Relaxed crystal structures

Sr3Ca3Pb2O8 (R3m), relaxed in r2SCAN:
{"group": "R3m", "cell": {"a": 7.164, "c": 17.409}, "sites": [["Pb", "3a", 0, 0, 0], ["Pb", "3a", 0, 0, 0.4956], ["Sr", "9b", 0.5007, 0.4993, 0.9972], ["Ca", "9b", 0.5011, 0.4989, 0.4972], ["O", "3a", 0, 0, 0.2449], ["O", "3a", 0, 0, 0.753], ["O", "9b", 0.1504, 0.8496, 0.0807], ["O", "9b", 0.824, 0.176, 0.9053]]}

Sr3PbO4 (I-43m), relaxed in r2SCAN:
{"group": "I-43m", "cell": {"a": 10.38}, "sites": [["Pb", "8c", 0.2483, 0.2483, 0.2483], ["Sr", "12e", 0.2503, 0, 0], ["Sr", "12d", 0.25, 0.5, 0], ["O", "2a", 0, 0, 0], ["O", "6b", 0, 0.5, 0.5], ["O", "24g", 0.2511, 0.2511, 0.0265]]}

Sr5CaPb2O8 (I-42m), relaxed in r2SCAN:
{"group": "I-42m", "cell": {"a": 10.288, "c": 10.288}, "sites": [["Pb", "8i", 0.2524, 0.2524, 0.2492], ["Sr", "4e", 0, 0, 0.2503], ["Sr", "8f", 0.2533, 0, 0], ["Sr", "8g", 0.253, 0, 0.5], ["Ca", "4d", 0, 0.5, 0.25], ["O", "2a", 0, 0, 0], ["O", "2b", 0, 0, 0.5], ["O", "4c", 0, 0.5, 0], ["O", "8i", 0.2516, 0.2516, 0.0261], ["O", "16j", 0.0285, 0.2604, 0.2516]]}

Sr3SnO4 (I-43m), relaxed in r2SCAN:
{"group": "I-43m", "cell": {"a": 10.334}, "sites": [["Sn", "8c", 0.251, 0.251, 0.251], ["Sr", "12e", 0.2506, 0, 0], ["Sr", "12d", 0.25, 0.5, 0], ["O", "2a", 0, 0, 0], ["O", "6b", 0, 0.5, 0.5], ["O", "24g", 0.2559, 0.2559, 0.0494]]}

TlSr2LaO4 (P4/mmm), relaxed in r2SCAN:
{"group": "P4/mmm", "cell": {"a": 5.17, "c": 5.257}, "sites": [["Tl", "1a", 0, 0, 0], ["La", "1c", 0.5, 0.5, 0], ["Sr", "2e", 0, 0.5, 0.5], ["O", "2f", 0, 0.5, 0], ["O", "1b", 0, 0, 0.5], ["O", "1d", 0.5, 0.5, 0.5]]}
